Relaxed structures from a DFT study of these cases:
- an O vacancy with added F near the interface of amorphous Al2O3 on amorphous InGaZnO4
- an O vacancy near the interface of amorphous Al2O3 on amorphous InGaZnO4

They can include metastable forms and reference structures, such as a clean host or a free molecule. Learned potentials proposed many of the starting structures, and made any amorphous part.

A periodic cell (Al52FGa20In20O157Zn20, net moment 1 μB), relaxed in r2SCAN:
270
Lattice="11 0 0 0 11 0 0 0 25.6374" pbc="T T T"
O 7.581 9.492 0.211
O 0.286 9.925 0.231
Ga 8.301 3.766 0.311
In 2.574 3.958 0.499
O 5.704 7.192 0.643
Zn 6.965 0.265 0.695
Zn 3.558 0.55 0.688
In 9.416 9.097 1.05
Ga 5.696 5.307 1.073
O 8.97 5.344 1.083
In 3.58 7.524 1.083
O 1.394 7.729 1.128
O 5.849 3.239 1.165
In 10.953 6.152 1.172
O 3.842 5.396 1.315
O 3.086 2.211 1.646
O 9.091 2.676 1.6
Zn 10.994 2.902 1.645
O 3.342 9.823 1.601
O 0.411 0.977 1.737
Zn 1.464 9.649 1.843
O 0.942 4.483 2.172
O 5.822 0.301 2.347
O 8.787 10.621 2.441
O 9.64 7.552 2.531
Ga 5.789 2.133 2.568
O 6.396 5.561 2.856
Zn 8.447 5.822 2.948
Ga 10.362 0.314 3.08
O 4.295 7.707 3.09
Ga 2.833 2.038 3.444
Zn 8.857 2.89 3.505
O 0.39 9.736 3.492
In 4.268 9.892 3.499
O 1.046 6.727 3.699
O 7.156 2.119 3.812
O 4.587 2.706 3.884
Zn 4.976 4.718 3.964
Ga 1.33 4.884 3.974
Ga 10.723 7.986 3.976
In 7.373 10.938 4.119
O 2.905 0.38 4.186
O 9.373 4.567 4.245
Zn 2.866 7.132 4.271
In 6.04 7.333 4.287
O 1.609 3.019 4.35
O 10.096 1.477 4.478
O 6.027 9.398 4.461
O 3.198 5.203 4.582
O 7.935 6.904 5.003
Zn 1.585 10.188 5.032
O 2.954 8.846 5.13
Ga 5.714 2.452 5.484
O 6.163 4.261 5.527
O 8.751 10.073 5.478
Zn 0.118 2.975 5.657
O 10.656 8.145 5.778
O 6.564 0.911 5.913
O 0.846 4.932 5.905
In 8.298 4.994 5.958
O 5.06 6.835 6.123
In 2.786 4.105 6.421
In 9.775 0.554 6.475
O 4.13 2.379 6.582
In 8.655 8.251 6.593
Zn 0.274 6.552 6.748
O 0.847 10.764 6.745
In 3.877 8.3 6.932
Zn 2.709 0.948 7.038
O 9.72 2.645 7.022
O 1.494 2.562 7.173
Zn 5.672 5.388 7.324
O 4.173 10.411 7.3
O 9.392 6.316 7.398
O 1.745 7.683 7.619
In 6.351 10.84 7.638
O 7.427 4.417 7.785
O 7.023 8.847 7.821
Ga 0.814 9.298 7.906
O 8.418 0.424 8.126
O 4.024 4.526 8.114
In 8.08 2.551 8.509
Ga 4.381 2.669 8.528
O 6.053 1.845 8.625
O 10.113 9.046 8.626
In 0.22 3.057 8.781
Zn 8.52 5.513 9.021
O 3.266 1.169 9.07
O 4.174 8.341 9.054
O 5.95 6.108 9.236
Ga 3.851 10.254 9.182
O 1.95 9.762 9.377
O 10.888 1.142 9.566
Zn 2.262 7.577 9.572
In 6.277 8.137 9.642
O 9.427 3.815 9.659
O 1.687 3.893 9.999
O 5.584 10.405 9.987
In 9.311 10.902 9.977
Zn 1.592 0.534 10.088
Ga 9.99 7.89 10.129
Ga 4.659 5.196 10.153
O 8.318 7.054 10.241
O 4.534 3.332 10.381
O 0.505 6.92 10.388
Zn 6.06 1.381 10.562
O 8.026 1.507 10.582
O 3.24 6.36 10.728
Ga 2.856 2.985 11.184
O 9.768 9.355 11.302
In 1.149 5.285 11.581
O 2.167 1.376 11.689
In 9.207 2.803 11.709
Zn 7.587 6.214 11.949
F 3.236 9.66 11.879
O 5.489 5.727 11.973
Ga 4.329 7.175 12.028
O 5.748 8.415 12.016
Zn 5.222 10.317 12.2
O 5.208 1.218 12.269
O 10.975 3.616 12.269
O 8.15 4.482 12.417
O 2.814 4.224 12.528
O 10.122 1.026 12.77
Ga 0.939 1.255 13.037
Ga 9.776 8.935 13.093
O 8.271 7.741 13.183
Zn 4.379 4.682 13.424
O 3.272 7.489 13.437
O 0.536 8.268 13.425
Ga 2.247 9.124 13.407
O 0.541 5.602 13.616
Ga 5.966 1.96 13.725
O 7.808 2.136 13.787
Ga 6.681 8.412 13.795
O 1.533 10.757 13.952
O 5.903 3.767 14.072
Al 0.069 3.97 14.06
Al 7.773 4.018 14.071
O 6.307 10.183 14.054
O 1.005 2.492 14.347
Al 0.621 6.957 14.641
O 9.491 9.907 14.6
In 9.338 1.037 14.795
O 9.449 3.781 14.854
O 7.471 5.565 15.027
O 3.118 9.231 15.14
O 5.726 7.597 15.229
O 4.138 5.694 15.27
Al 3.667 7.51 15.317
O 5.34 1.411 15.415
O 10.206 7.222 15.63
O 1.995 6.768 15.679
Al 1.964 10.446 15.702
Al 6.22 10.896 15.677
O 3.101 3.401 15.823
Al 5.83 5.672 15.814
Al 1.426 2.523 16.089
O 0.689 4.269 16.066
Al 2.467 5.048 16.062
Al 8.636 6.476 16.058
Al 9.833 8.966 16.075
O 7.857 0.275 16.241
O 2.276 1.011 16.333
Al 4.611 2.74 16.424
O 8.182 8.235 16.352
O 0.468 9.671 16.39
O 10.551 1.866 16.487
Al 9.82 3.559 16.671
O 5.739 4.101 16.786
O 5.538 9.729 16.794
Al 6.518 8.204 16.947
O 8.07 2.791 17.237
O 8.926 5.128 17.194
O 3.962 7.65 17.288
O 6.657 6.381 17.36
Al 7.281 4.307 17.629
O 2.731 10.157 17.698
Al 7.903 1.137 17.784
O 2.527 5.22 17.836
Al 4.193 9.301 17.848
O 4.3 1.942 17.951
O 1.55 2.593 18.068
Al 0.985 9.583 18.103
Al 2.641 1.062 18.168
Al 2.743 6.873 18.345
O 10.32 3.511 18.497
O 6.484 0.521 18.647
Al 10.89 1.792 18.643
Al 1.165 4.312 18.637
O 1.378 7.941 18.558
O 10.19 9.095 18.575
O 6.753 8.49 18.72
O 0.879 0.215 18.834
O 9.327 0.815 18.769
O 0.121 5.747 18.882
Al 9.464 5.04 19.216
Al 7.209 6.775 19.152
O 7.472 4.734 19.335
O 8.947 6.827 19.327
Al 10.697 7.434 19.278
Al 5.124 1.505 19.486
O 4.555 9.337 19.63
Al 9.48 10.304 19.671
Al 6.384 9.96 19.799
O 3.337 0.881 19.903
O 3.465 6.739 19.954
O 1.883 4.255 20.343
O 5.951 6.381 20.347
O 0.452 1.927 20.45
O 5.998 2.794 20.459
O 7.993 10.176 20.52
Al 0.979 0.21 20.726
Al 4.853 7.759 20.75
Al 6.156 4.617 20.791
O 2.059 9.756 20.842
O 5.57 0.343 20.884
O 9.78 4.707 20.946
O 0.112 7.474 21.004
Al 3.757 10.456 20.961
Al 2.957 5.477 21.069
O 10.448 10.383 21.094
Al 1.305 3.009 21.479
O 6.21 8.771 21.459
O 4.384 4.568 21.631
Al 6.604 1.652 21.828
Al 0.065 5.784 21.823
Al 1.663 8.18 21.777
O 3.621 8.27 22.004
Al 7.591 9.615 22.148
O 1.838 6.293 22.163
O 8.27 2.342 22.253
O 7.192 4.859 22.299
Al 8.873 4.198 22.393
O 1.011 0.477 22.538
O 2.699 2.463 22.497
O 0.456 3.994 22.642
O 3.871 10.937 22.767
Al 4.149 3.373 22.92
Al 10.613 10.252 22.882
O 6.984 0.103 23.01
O 9.066 9.084 22.995
O 5.614 2.4 23.128
O 9.787 5.947 23.09
Al 2.478 0.866 23.315
O 0.771 8.865 23.275
O 5.027 6.446 23.573
Al 4.15 7.917 23.634
Al 6.581 5.768 23.705
Al 9.283 7.469 23.768
Al 5.351 10.837 23.755
Al 8.717 1.737 23.878
O 10.007 0.543 24.188
O 9.322 3.552 24.198
O 7.581 7.175 24.188
O 5.366 9.128 24.248
Al 0.107 3.952 24.336
O 4.062 3.486 24.684
O 2.835 8.055 24.764
O 2.158 0.55 24.974
Al 5.718 2.653 25.022
Al 1.051 8.403 25.014
O 6.697 4.615 25.087
O 5.202 0.821 25.236
O 7.51 1.963 25.179
O 1 5.169 25.212
O 10.273 7.673 25.228
Al 6.566 8.233 25.203
O 0.592 2.591 25.343
Al 0.452 0.758 25.508

A periodic cell (Al52FGa20In20O157Zn20, charge +1), relaxed in r2SCAN:
270
Lattice="11 0 0 0 11 0 0 0 25.6374" pbc="T T T"
O 7.579 9.479 0.228
O 0.282 9.914 0.245
Ga 8.308 3.746 0.312
In 2.583 3.948 0.501
Zn 6.945 0.249 0.68
Zn 3.553 0.539 0.68
O 5.711 7.187 0.663
Ga 5.702 5.301 1.075
O 8.979 5.323 1.09
In 3.586 7.512 1.083
O 1.398 7.717 1.139
In 9.415 9.084 1.055
O 5.855 3.228 1.176
In 10.957 6.139 1.163
O 3.849 5.383 1.334
O 9.093 2.66 1.614
Zn 10.997 2.893 1.641
O 3.345 9.82 1.613
O 0.418 0.968 1.746
O 3.091 2.197 1.652
Zn 1.468 9.638 1.843
O 0.939 4.473 2.185
O 5.834 0.285 2.362
O 9.643 7.536 2.541
O 8.799 10.593 2.475
Ga 5.799 2.118 2.572
O 6.405 5.559 2.868
Zn 8.456 5.802 2.942
Ga 10.372 0.304 3.087
O 4.306 7.702 3.095
Ga 2.845 2.023 3.447
Zn 8.86 2.877 3.511
O 0.4 9.724 3.5
In 4.279 9.886 3.501
O 1.054 6.715 3.72
O 7.159 2.104 3.828
O 4.598 2.692 3.89
Zn 4.981 4.702 3.958
Ga 1.341 4.873 3.978
Ga 10.73 7.976 3.976
In 7.383 10.923 4.13
O 2.922 0.373 4.211
O 9.363 4.553 4.261
Zn 2.875 7.122 4.264
In 6.047 7.325 4.285
O 1.632 3.01 4.366
O 10.108 1.46 4.496
O 6.03 9.39 4.481
O 3.209 5.193 4.587
O 7.933 6.904 5.025
Zn 1.593 10.174 5.029
O 2.958 8.832 5.133
Ga 5.734 2.436 5.484
O 6.168 4.25 5.531
O 8.754 10.064 5.506
Zn 0.128 2.955 5.658
O 10.656 8.132 5.78
O 6.599 0.908 5.94
O 0.853 4.912 5.914
In 8.289 4.995 5.962
O 5.071 6.826 6.124
In 2.797 4.073 6.407
In 9.784 0.539 6.493
O 4.149 2.357 6.583
In 8.668 8.24 6.607
Zn 0.282 6.539 6.735
O 0.851 10.746 6.741
In 3.886 8.288 6.923
Zn 2.733 0.932 7.028
O 9.737 2.622 7.035
O 1.508 2.538 7.175
Zn 5.669 5.37 7.323
O 4.189 10.395 7.286
O 9.4 6.303 7.403
O 1.75 7.673 7.613
In 6.37 10.823 7.654
O 7.437 4.403 7.787
O 7.04 8.829 7.834
Ga 0.823 9.286 7.904
O 8.436 0.407 8.15
O 4.024 4.509 8.097
In 8.091 2.539 8.514
Ga 4.393 2.661 8.529
O 6.068 1.843 8.634
O 10.122 9.036 8.619
In 0.232 3.041 8.78
Zn 8.528 5.498 9.026
O 4.181 8.327 9.042
O 3.293 1.145 9.065
O 5.949 6.095 9.231
Ga 3.869 10.236 9.166
O 1.965 9.746 9.368
O 10.928 1.107 9.52
Zn 2.264 7.561 9.563
In 6.272 8.12 9.643
O 9.438 3.8 9.656
O 5.627 10.379 9.931
O 1.682 3.896 9.993
In 9.345 10.917 10.003
Zn 1.626 0.52 10.087
Ga 9.986 7.884 10.121
Ga 4.668 5.191 10.17
O 8.313 7.052 10.229
O 4.527 3.331 10.375
O 0.496 6.91 10.371
Zn 6.077 1.345 10.555
O 8.042 1.499 10.582
O 3.245 6.36 10.72
Ga 2.85 2.995 11.184
O 9.751 9.347 11.291
In 1.133 5.282 11.582
O 2.173 1.381 11.681
In 9.2 2.798 11.733
F 3.252 9.668 11.872
O 5.491 5.725 11.967
Zn 7.591 6.22 11.956
Ga 4.332 7.173 12.025
O 5.76 8.41 11.987
Zn 5.222 10.301 12.242
O 5.223 1.198 12.251
O 10.976 3.605 12.27
O 8.151 4.488 12.407
O 2.812 4.237 12.521
O 10.126 0.999 12.738
Ga 0.939 1.249 13.027
Ga 9.783 8.944 13.094
O 8.276 7.747 13.167
Zn 4.368 4.681 13.443
O 3.276 7.494 13.426
O 0.536 8.269 13.407
Ga 2.25 9.124 13.401
O 0.512 5.609 13.6
Ga 5.974 1.954 13.71
O 7.82 2.132 13.753
Ga 6.695 8.404 13.806
O 1.539 10.755 13.941
O 5.907 3.76 14.047
Al 0.07 3.971 14.071
Al 7.77 4.024 14.064
O 6.302 10.172 14.05
O 0.996 2.481 14.338
Al 0.613 6.96 14.632
O 9.491 9.908 14.601
In 9.342 1.037 14.79
O 9.44 3.772 14.847
O 7.467 5.574 15.012
O 3.124 9.233 15.129
O 5.723 7.598 15.221
O 4.141 5.696 15.261
Al 3.665 7.511 15.315
O 5.34 1.41 15.395
O 10.203 7.226 15.627
O 1.995 6.765 15.658
Al 1.971 10.447 15.697
Al 6.214 10.895 15.676
O 3.102 3.402 15.807
Al 5.832 5.68 15.815
O 0.688 4.269 16.03
Al 1.425 2.521 16.08
Al 2.463 5.047 16.054
Al 8.633 6.477 16.055
Al 9.834 8.969 16.086
O 7.853 0.279 16.23
O 2.282 1.014 16.323
O 8.176 8.239 16.337
Al 4.611 2.74 16.413
O 0.474 9.67 16.378
O 10.549 1.864 16.474
Al 9.807 3.551 16.668
O 5.743 4.101 16.769
O 5.535 9.726 16.791
Al 6.52 8.206 16.951
O 8.067 2.787 17.234
O 8.921 5.124 17.184
O 3.957 7.647 17.281
O 6.658 6.383 17.355
Al 7.278 4.302 17.628
O 2.733 10.157 17.687
Al 7.902 1.131 17.78
O 2.519 5.218 17.826
Al 4.192 9.297 17.849
O 4.305 1.943 17.941
O 1.548 2.592 18.056
Al 0.988 9.582 18.092
Al 2.645 1.063 18.16
Al 2.741 6.868 18.345
O 10.32 3.508 18.489
O 10.185 9.091 18.549
O 6.484 0.517 18.643
Al 10.891 1.788 18.644
Al 1.168 4.308 18.644
O 1.378 7.941 18.554
O 6.753 8.488 18.721
O 0.882 0.21 18.829
O 9.329 0.808 18.761
O 0.124 5.742 18.882
Al 9.464 5.038 19.214
Al 7.21 6.771 19.154
O 7.47 4.735 19.331
O 8.949 6.825 19.319
Al 10.699 7.431 19.272
Al 5.127 1.507 19.48
O 4.554 9.335 19.63
Al 9.479 10.295 19.662
Al 6.384 9.959 19.799
O 3.342 0.884 19.893
O 3.465 6.732 19.951
O 1.888 4.245 20.344
O 0.454 1.921 20.446
O 5.953 6.38 20.352
O 5.999 2.795 20.459
O 7.995 10.171 20.518
Al 0.979 0.202 20.722
Al 4.851 7.757 20.75
Al 6.157 4.616 20.796
O 2.068 9.755 20.846
O 5.571 0.344 20.883
O 9.778 4.705 20.944
O 0.113 7.474 20.999
Al 3.761 10.465 20.954
Al 2.957 5.473 21.072
O 10.451 10.367 21.084
Al 1.306 3.001 21.48
O 6.205 8.772 21.462
O 4.386 4.569 21.642
Al 6.605 1.652 21.827
Al 0.062 5.782 21.819
Al 1.666 8.173 21.776
O 3.619 8.246 22.011
Al 7.593 9.611 22.146
O 1.831 6.283 22.164
O 8.272 2.337 22.255
O 7.195 4.852 22.304
Al 8.879 4.19 22.393
O 1.005 0.472 22.535
O 2.698 2.456 22.504
O 0.447 3.979 22.64
O 3.871 10.93 22.765
Al 4.149 3.367 22.924
Al 10.613 10.242 22.875
O 6.989 0.099 23.014
O 9.066 9.077 22.997
O 5.616 2.394 23.133
O 9.792 5.939 23.094
Al 2.474 0.854 23.312
O 0.772 8.858 23.279
O 5.032 6.438 23.608
Al 4.152 7.909 23.639
Al 6.587 5.758 23.711
Al 9.286 7.461 23.769
Al 5.352 10.829 23.75
Al 8.714 1.722 23.877
O 10.007 0.53 24.193
O 9.323 3.539 24.209
O 7.587 7.164 24.198
Al 0.11 3.937 24.335
O 5.367 9.122 24.256
O 4.067 3.478 24.692
O 2.838 8.051 24.775
O 2.152 0.532 24.972
Al 5.722 2.647 25.025
Al 1.052 8.396 25.016
O 6.702 4.606 25.099
O 5.204 0.81 25.24
O 7.511 1.952 25.186
O 1.007 5.151 25.218
O 10.275 7.662 25.235
Al 6.565 8.221 25.206
O 0.594 2.579 25.351
Al 0.448 0.746 25.508

A periodic cell (Al52FGa20In20O157Zn20, charge +1), relaxed in HSE06:
270
Lattice="11 0 0 0 11 0 0 0 25.6374" pbc="T T T"
O 7.574 9.469 0.22
O 0.256 9.909 0.228
Ga 8.304 3.753 0.299
In 2.587 3.957 0.492
Zn 6.912 0.233 0.65
O 5.694 7.2 0.635
Zn 3.536 0.553 0.663
In 9.403 9.074 1.042
Ga 5.688 5.317 1.059
O 8.987 5.324 1.073
In 10.957 6.133 1.14
In 3.576 7.524 1.056
O 1.39 7.713 1.113
O 5.842 3.23 1.167
O 3.838 5.402 1.294
O 3.061 2.212 1.641
O 9.083 2.681 1.61
Zn 10.993 2.889 1.612
O 3.335 9.826 1.593
O 0.394 0.957 1.724
Zn 1.458 9.647 1.813
O 0.924 4.475 2.182
O 5.824 0.292 2.334
O 9.655 7.533 2.513
O 8.804 10.565 2.483
Ga 5.81 2.115 2.559
O 6.383 5.575 2.85
Zn 8.448 5.797 2.92
Ga 10.369 0.293 3.077
O 4.295 7.712 3.064
Ga 2.848 2.023 3.438
Zn 8.857 2.86 3.512
O 0.409 9.724 3.485
In 4.271 9.889 3.466
O 1.065 6.711 3.708
O 7.157 2.076 3.82
O 4.604 2.678 3.875
Ga 10.748 7.973 3.939
Zn 4.99 4.686 3.958
Ga 1.355 4.87 3.966
In 7.378 10.915 4.117
O 2.919 0.363 4.171
Zn 2.882 7.117 4.242
O 9.315 4.55 4.258
In 6.022 7.336 4.262
O 1.646 3.011 4.365
O 6.024 9.393 4.419
O 10.12 1.451 4.485
O 3.216 5.186 4.579
O 7.897 6.908 4.997
Zn 1.6 10.17 5.022
O 2.964 8.826 5.118
Ga 5.724 2.421 5.479
O 6.166 4.232 5.524
O 8.737 10.078 5.503
Zn 0.142 2.96 5.668
O 10.628 8.123 5.734
O 6.59 0.897 5.932
O 0.865 4.917 5.897
In 8.255 5.016 5.94
O 5.074 6.843 6.11
In 2.799 4.064 6.391
In 9.784 0.534 6.476
In 8.65 8.232 6.542
O 4.156 2.352 6.581
Zn 0.275 6.553 6.706
O 0.846 10.739 6.736
In 3.881 8.298 6.899
Zn 2.749 0.948 7.048
O 9.762 2.589 7.046
O 1.519 2.551 7.188
Zn 5.654 5.373 7.325
O 4.197 10.397 7.261
O 9.384 6.322 7.364
O 1.737 7.698 7.612
In 6.396 10.826 7.646
O 7.451 4.409 7.767
O 7.071 8.833 7.803
Ga 0.843 9.316 7.938
O 8.453 0.419 8.144
O 4.018 4.502 8.054
In 8.106 2.547 8.506
Ga 4.417 2.682 8.534
O 6.092 1.863 8.65
O 10.16 9.071 8.673
In 0.239 3.016 8.793
Zn 8.558 5.504 8.998
O 4.2 8.328 8.996
O 3.331 1.149 9.07
Ga 3.899 10.236 9.13
O 5.955 6.096 9.243
O 2.01 9.761 9.377
O 10.973 1.1 9.559
O 9.444 3.79 9.644
Zn 2.276 7.553 9.552
In 6.277 8.122 9.588
O 5.674 10.356 9.85
O 1.647 3.916 10.009
In 9.383 10.911 9.975
Zn 1.681 0.527 10.123
Ga 4.702 5.221 10.238
O 8.335 7.052 10.226
Ga 9.997 7.904 10.152
O 4.504 3.374 10.368
O 0.504 6.925 10.405
Zn 6.138 1.267 10.546
O 8.095 1.481 10.587
O 3.286 6.408 10.726
Ga 2.837 3.039 11.181
O 9.74 9.365 11.316
In 1.105 5.292 11.601
O 2.179 1.427 11.711
In 9.2 2.797 11.752
F 3.239 9.69 11.929
O 5.498 5.761 11.998
Zn 7.614 6.228 11.961
O 5.747 8.447 12.023
Ga 4.336 7.21 12.051
O 5.281 1.192 12.248
O 10.952 3.636 12.288
O 8.142 4.481 12.417
Zn 5.186 10.311 12.358
O 2.814 4.292 12.502
O 10.142 1.043 12.803
Ga 0.957 1.271 13.066
Ga 9.769 8.951 13.114
O 8.266 7.759 13.182
O 0.52 8.276 13.445
Ga 2.228 9.123 13.443
Zn 4.357 4.701 13.467
O 3.274 7.507 13.453
O 0.509 5.62 13.621
Ga 5.982 1.968 13.723
O 7.821 2.146 13.786
Ga 6.688 8.408 13.826
O 1.539 10.766 13.971
O 5.901 3.768 14.052
Al 0.06 3.986 14.085
Al 7.768 4.033 14.078
O 6.294 10.172 14.097
O 1.027 2.527 14.349
O 9.479 9.916 14.62
Al 0.599 6.961 14.662
In 9.332 1.042 14.812
O 9.438 3.799 14.865
O 7.46 5.577 15.031
O 5.721 7.6 15.24
O 3.106 9.233 15.157
O 4.136 5.703 15.283
Al 3.654 7.513 15.336
O 5.334 1.421 15.403
O 10.185 7.229 15.648
O 1.986 6.765 15.677
Al 1.962 10.453 15.728
Al 6.208 10.91 15.71
O 3.099 3.415 15.832
Al 5.827 5.683 15.83
Al 1.419 2.537 16.097
O 0.683 4.28 16.064
Al 2.454 5.053 16.079
Al 8.614 6.484 16.084
Al 9.824 8.971 16.096
O 7.845 0.298 16.248
O 2.269 1.025 16.338
Al 4.606 2.747 16.429
O 8.166 8.247 16.357
O 0.461 9.673 16.394
O 10.54 1.877 16.466
Al 9.807 3.561 16.679
O 5.742 4.105 16.781
O 5.526 9.732 16.809
Al 6.506 8.208 16.962
O 8.917 5.129 17.203
O 8.067 2.798 17.251
O 3.948 7.653 17.293
O 6.661 6.385 17.361
Al 7.276 4.31 17.637
O 2.718 10.163 17.689
Al 7.9 1.146 17.796
O 2.51 5.228 17.846
O 4.298 1.944 17.95
Al 4.177 9.303 17.854
O 1.539 2.599 18.068
Al 0.975 9.585 18.107
Al 2.635 1.071 18.169
Al 2.73 6.877 18.356
O 10.318 3.515 18.497
O 6.48 0.527 18.65
Al 1.152 4.316 18.646
O 1.369 7.948 18.567
O 10.179 9.095 18.562
Al 10.889 1.797 18.656
O 6.729 8.481 18.731
O 0.873 0.216 18.836
O 9.33 0.817 18.765
O 0.113 5.75 18.892
Al 9.455 5.047 19.217
Al 7.201 6.77 19.163
O 7.457 4.745 19.339
O 8.938 6.83 19.322
Al 10.688 7.436 19.281
Al 5.118 1.506 19.486
O 4.541 9.344 19.631
Al 9.476 10.305 19.662
Al 6.372 9.962 19.803
O 3.338 0.882 19.894
O 3.464 6.737 19.954
O 1.878 4.256 20.346
O 5.946 6.384 20.362
O 0.454 1.925 20.45
O 5.985 2.801 20.461
O 7.988 10.172 20.506
Al 0.968 0.207 20.726
Al 4.847 7.764 20.747
Al 6.145 4.62 20.802
O 2.052 9.76 20.845
O 5.566 0.35 20.884
O 9.767 4.709 20.944
O 0.1 7.476 21.004
Al 3.746 10.46 20.953
Al 2.95 5.48 21.072
O 10.438 10.378 21.086
Al 1.301 3.01 21.478
O 6.197 8.788 21.452
O 4.372 4.57 21.646
Al 6.598 1.662 21.821
Al 0.055 5.784 21.813
Al 1.652 8.178 21.773
O 3.611 8.264 21.999
Al 7.586 9.622 22.136
O 8.259 2.349 22.249
O 1.823 6.294 22.155
O 7.182 4.856 22.308
Al 8.868 4.204 22.393
O 0.991 0.473 22.534
O 2.684 2.459 22.505
O 0.442 3.991 22.633
O 3.857 10.939 22.755
Al 4.14 3.361 22.919
Al 10.599 10.245 22.872
O 6.989 0.11 23.003
O 9.053 9.08 22.985
O 5.602 2.387 23.128
O 9.781 5.942 23.084
Al 2.458 0.856 23.305
O 0.757 8.861 23.271
O 5.033 6.468 23.59
Al 4.146 7.932 23.626
Al 6.576 5.768 23.709
Al 5.345 10.851 23.724
Al 9.28 7.465 23.755
Al 8.699 1.73 23.864
O 9.986 0.532 24.177
O 9.314 3.546 24.196
O 7.582 7.17 24.184
O 5.364 9.144 24.236
Al 0.101 3.927 24.324
O 4.062 3.479 24.682
O 2.83 8.064 24.759
O 2.133 0.529 24.961
Al 5.714 2.649 25.019
Al 1.039 8.399 25.004
O 6.692 4.622 25.101
O 5.192 0.816 25.221
O 7.501 1.964 25.174
O 1.005 5.124 25.217
O 10.268 7.661 25.22
Al 6.554 8.226 25.18
O 0.568 2.564 25.328
Al 0.426 0.74 25.489
